Relaxed structures from a DFT study of POF3 adsorbed on Rh(111)

They can include metastable forms and reference structures, such as a clean host or a free molecule. Learned potentials proposed many of the starting structures, and made any amorphous part.

A slab (F3OPRh64), relaxed in rev-vdW-DF2 with the first 32 atoms held:
69
Lattice="10.7803 0 0 -5.3901 9.336 0 0 0 25" pbc="T T F"
Rh 0 1.556 6
Rh 2.695 1.556 6
Rh 5.39 1.556 6
Rh 8.085 1.556 6
Rh -1.347 3.89 6
Rh 1.347 3.89 6
Rh 4.043 3.89 6
Rh 6.738 3.89 6
Rh -2.695 6.224 6
Rh 0 6.224 6
Rh 2.695 6.224 6
Rh 5.39 6.224 6
Rh -4.043 8.558 6
Rh -1.348 8.558 6
Rh 1.348 8.558 6
Rh 4.043 8.558 6
Rh 1.347 0.778 8.2
Rh 4.043 0.778 8.2
Rh 6.738 0.778 8.2
Rh 9.433 0.778 8.2
Rh 0 3.112 8.2
Rh 2.695 3.112 8.2
Rh 5.39 3.112 8.2
Rh 8.085 3.112 8.2
Rh -1.347 5.446 8.2
Rh 1.347 5.446 8.2
Rh 4.043 5.446 8.2
Rh 6.738 5.446 8.2
Rh -2.695 7.78 8.2
Rh 0 7.78 8.2
Rh 2.695 7.78 8.2
Rh 5.39 7.78 8.2
Rh -0.004 0.007 10.368
Rh 2.689 0.002 10.362
Rh 5.384 0.024 10.394
Rh 8.084 0.011 10.363
Rh -1.353 2.347 10.375
Rh 1.338 2.338 10.361
Rh 4.037 2.336 10.356
Rh 6.737 2.34 10.354
Rh -0.011 4.668 10.364
Rh 2.708 4.656 10.399
Rh 5.39 4.671 10.354
Rh 8.063 4.661 10.403
Rh -4.036 6.996 10.389
Rh -1.365 6.994 10.379
Rh 1.336 6.999 10.355
Rh 4.044 7.008 10.358
Rh 2.662 1.548 12.522
Rh 5.381 1.522 12.543
Rh 8.097 1.535 12.523
Rh -0.008 1.56 12.534
Rh 1.345 3.893 12.533
Rh 4.003 3.911 12.543
Rh 6.722 3.897 12.526
Rh 0.024 6.244 12.518
Rh 2.683 6.242 12.526
Rh 5.361 6.26 12.521
Rh -4.056 8.576 12.529
Rh -1.351 8.569 12.523
Rh 1.349 8.551 12.525
Rh 4.03 8.562 12.529
Rh -1.334 3.882 12.641
Rh -2.707 6.256 12.599
F 5.342 3.111 14.127
P -1.75 4.591 14.688
O -2.572 5.894 14.689
F -0.494 4.853 15.615
F 8.287 3.586 15.653

A slab (F3OPRh64), relaxed in rev-vdW-DF2 with the first 32 atoms held:
69
Lattice="10.7803 0 0 -5.3901 9.336 0 0 0 25" pbc="T T F"
Rh 0 1.556 6
Rh 2.695 1.556 6
Rh 5.39 1.556 6
Rh 8.085 1.556 6
Rh -1.347 3.89 6
Rh 1.347 3.89 6
Rh 4.043 3.89 6
Rh 6.738 3.89 6
Rh -2.695 6.224 6
Rh 0 6.224 6
Rh 2.695 6.224 6
Rh 5.39 6.224 6
Rh -4.043 8.558 6
Rh -1.348 8.558 6
Rh 1.348 8.558 6
Rh 4.043 8.558 6
Rh 1.347 0.778 8.2
Rh 4.043 0.778 8.2
Rh 6.738 0.778 8.2
Rh 9.433 0.778 8.2
Rh 0 3.112 8.2
Rh 2.695 3.112 8.2
Rh 5.39 3.112 8.2
Rh 8.085 3.112 8.2
Rh -1.347 5.446 8.2
Rh 1.347 5.446 8.2
Rh 4.043 5.446 8.2
Rh 6.738 5.446 8.2
Rh -2.695 7.78 8.2
Rh 0 7.78 8.2
Rh 2.695 7.78 8.2
Rh 5.39 7.78 8.2
Rh 2.689 0.004 10.366
Rh 5.385 0.004 10.364
Rh 8.079 0.004 10.365
Rh 10.775 0.004 10.366
Rh 1.342 2.337 10.366
Rh 4.038 2.338 10.365
Rh 6.732 2.342 10.379
Rh 9.426 2.338 10.365
Rh -0.007 4.672 10.364
Rh 2.691 4.671 10.363
Rh 5.389 4.668 10.379
Rh 8.074 4.668 10.38
Rh -1.352 7.005 10.361
Rh 1.342 7.005 10.365
Rh 4.037 7.005 10.362
Rh 6.732 7.005 10.364
Rh 8.085 1.549 12.527
Rh -0.006 1.56 12.533
Rh 2.686 1.56 12.533
Rh 5.375 1.551 12.526
Rh -1.342 3.894 12.527
Rh 1.339 3.896 12.531
Rh 4.021 3.893 12.528
Rh -2.698 6.24 12.523
Rh -0.008 6.229 12.532
Rh 2.686 6.229 12.531
Rh 5.377 6.243 12.525
Rh -4.05 8.564 12.534
Rh -1.356 8.562 12.532
Rh 1.339 8.561 12.532
Rh 4.035 8.562 12.531
Rh 6.731 3.893 12.586
O 6.711 3.787 14.958
P 6.759 4.879 15.928
F -2.776 5.784 15.917
F 5.608 5.901 15.904
F 6.728 4.413 17.4

A slab (F3OPRh64), relaxed in rev-vdW-DF2 with the first 32 atoms held:
69
Lattice="10.7803 0 0 -5.3901 9.336 0 0 0 25" pbc="T T F"
Rh 0 1.556 6
Rh 2.695 1.556 6
Rh 5.39 1.556 6
Rh 8.085 1.556 6
Rh -1.347 3.89 6
Rh 1.347 3.89 6
Rh 4.043 3.89 6
Rh 6.738 3.89 6
Rh -2.695 6.224 6
Rh 0 6.224 6
Rh 2.695 6.224 6
Rh 5.39 6.224 6
Rh -4.043 8.558 6
Rh -1.348 8.558 6
Rh 1.348 8.558 6
Rh 4.043 8.558 6
Rh 1.347 0.778 8.2
Rh 4.043 0.778 8.2
Rh 6.738 0.778 8.2
Rh 9.433 0.778 8.2
Rh 0 3.112 8.2
Rh 2.695 3.112 8.2
Rh 5.39 3.112 8.2
Rh 8.085 3.112 8.2
Rh -1.347 5.446 8.2
Rh 1.347 5.446 8.2
Rh 4.043 5.446 8.2
Rh 6.738 5.446 8.2
Rh -2.695 7.78 8.2
Rh 0 7.78 8.2
Rh 2.695 7.78 8.2
Rh 5.39 7.78 8.2
Rh 2.691 0.005 10.363
Rh 8.081 -0.001 10.371
Rh 10.773 0.002 10.361
Rh 1.343 2.336 10.364
Rh 4.041 2.339 10.369
Rh 6.738 2.333 10.368
Rh 9.425 2.332 10.365
Rh -0.004 4.673 10.365
Rh 2.692 4.694 10.395
Rh 5.383 4.678 10.369
Rh 8.079 4.671 10.364
Rh -1.351 7.004 10.364
Rh 1.347 7.008 10.356
Rh 4.036 7.008 10.367
Rh 6.727 7.007 10.365
Rh 0.015 9.329 10.395
Rh -0.002 1.566 12.527
Rh 2.691 1.563 12.53
Rh 5.386 1.557 12.533
Rh 8.072 1.582 12.537
Rh -1.359 3.887 12.529
Rh 1.339 3.882 12.528
Rh 4.031 3.9 12.533
Rh 6.725 3.892 12.532
Rh -2.711 6.226 12.526
Rh -0.051 6.206 12.524
Rh 5.401 6.215 12.538
Rh -4.042 8.568 12.527
Rh -1.372 8.565 12.53
Rh 2.661 6.223 12.594
Rh 1.314 8.545 12.595
Rh 4.077 8.582 12.596
O 2.104 7.452 14.187
P 3.536 8.292 14.777
F 4.872 9.077 15.343
F 3.876 7.038 15.682
F 2.604 9.214 15.664

A slab (F3OPRh64), relaxed in rev-vdW-DF2 with the first 32 atoms held:
69
Lattice="10.7803 0 0 -5.3901 9.336 0 0 0 25" pbc="T T F"
Rh 0 1.556 6
Rh 2.695 1.556 6
Rh 5.39 1.556 6
Rh 8.085 1.556 6
Rh -1.347 3.89 6
Rh 1.347 3.89 6
Rh 4.043 3.89 6
Rh 6.738 3.89 6
Rh -2.695 6.224 6
Rh 0 6.224 6
Rh 2.695 6.224 6
Rh 5.39 6.224 6
Rh -4.043 8.558 6
Rh -1.348 8.558 6
Rh 1.348 8.558 6
Rh 4.043 8.558 6
Rh 1.347 0.778 8.2
Rh 4.043 0.778 8.2
Rh 6.738 0.778 8.2
Rh 9.433 0.778 8.2
Rh 0 3.112 8.2
Rh 2.695 3.112 8.2
Rh 5.39 3.112 8.2
Rh 8.085 3.112 8.2
Rh -1.347 5.446 8.2
Rh 1.347 5.446 8.2
Rh 4.043 5.446 8.2
Rh 6.738 5.446 8.2
Rh -2.695 7.78 8.2
Rh 0 7.78 8.2
Rh 2.695 7.78 8.2
Rh 5.39 7.78 8.2
Rh 2.689 0.004 10.366
Rh 5.384 0.004 10.366
Rh 8.08 0.004 10.363
Rh 10.774 0.003 10.362
Rh -1.353 2.344 10.38
Rh 1.341 2.338 10.364
Rh 4.037 2.337 10.366
Rh 6.733 2.338 10.364
Rh -2.697 4.669 10.378
Rh -0.011 4.668 10.38
Rh 2.69 4.672 10.362
Rh 5.386 4.671 10.364
Rh -1.353 7.004 10.364
Rh 1.342 7.005 10.363
Rh 4.037 7.005 10.365
Rh 6.733 7.004 10.364
Rh 0.001 1.549 12.525
Rh 2.688 1.56 12.535
Rh 5.381 1.56 12.533
Rh 8.071 1.551 12.526
Rh 1.354 3.893 12.525
Rh 4.033 3.895 12.531
Rh 6.715 3.893 12.527
Rh -2.708 6.242 12.527
Rh -0.003 6.239 12.526
Rh 2.688 6.229 12.532
Rh 5.38 6.23 12.532
Rh -4.052 8.563 12.531
Rh -1.355 8.564 12.533
Rh 1.34 8.562 12.532
Rh 4.035 8.562 12.532
Rh -1.355 3.895 12.586
O -1.478 3.955 14.957
F -0.168 1.968 15.911
P -0.5 3.471 15.928
F 0.897 4.119 15.91
F -0.919 3.679 17.399

A slab (F3OPRh64), relaxed in rev-vdW-DF2 with the first 32 atoms held:
69
Lattice="10.7803 0 0 -5.3901 9.336 0 0 0 25" pbc="T T F"
Rh 0 1.556 6
Rh 2.695 1.556 6
Rh 5.39 1.556 6
Rh 8.085 1.556 6
Rh -1.347 3.89 6
Rh 1.347 3.89 6
Rh 4.043 3.89 6
Rh 6.738 3.89 6
Rh -2.695 6.224 6
Rh 0 6.224 6
Rh 2.695 6.224 6
Rh 5.39 6.224 6
Rh -4.043 8.558 6
Rh -1.348 8.558 6
Rh 1.348 8.558 6
Rh 4.043 8.558 6
Rh 1.347 0.778 8.2
Rh 4.043 0.778 8.2
Rh 6.738 0.778 8.2
Rh 9.433 0.778 8.2
Rh 0 3.112 8.2
Rh 2.695 3.112 8.2
Rh 5.39 3.112 8.2
Rh 8.085 3.112 8.2
Rh -1.347 5.446 8.2
Rh 1.347 5.446 8.2
Rh 4.043 5.446 8.2
Rh 6.738 5.446 8.2
Rh -2.695 7.78 8.2
Rh 0 7.78 8.2
Rh 2.695 7.78 8.2
Rh 5.39 7.78 8.2
Rh -0.001 0.001 10.379
Rh 2.684 0 10.379
Rh 5.384 0.004 10.364
Rh 8.081 0.003 10.364
Rh 1.342 2.336 10.365
Rh 4.037 2.337 10.364
Rh 6.732 2.337 10.365
Rh 9.428 2.336 10.364
Rh -0.006 4.672 10.366
Rh 2.689 4.672 10.366
Rh 5.385 4.671 10.362
Rh 8.079 4.671 10.362
Rh -4.048 7.011 10.38
Rh -1.354 7.006 10.364
Rh 1.342 7.005 10.366
Rh 4.037 7.006 10.364
Rh -0.014 1.573 12.528
Rh 2.692 1.571 12.526
Rh 5.383 1.561 12.532
Rh 8.076 1.562 12.532
Rh -1.357 3.895 12.531
Rh 1.34 3.896 12.532
Rh 4.035 3.895 12.532
Rh 6.73 3.894 12.532
Rh -2.695 6.216 12.525
Rh -0.007 6.228 12.534
Rh 2.687 6.228 12.533
Rh 5.375 6.219 12.524
Rh -1.342 8.561 12.527
Rh 1.339 8.563 12.531
Rh 4.021 8.561 12.527
Rh -4.05 8.563 12.587
O -4.067 8.68 14.959
F -2.85 6.631 15.907
F 5.53 6.611 15.907
P -4.058 7.586 15.927
F -4.062 8.05 17.399
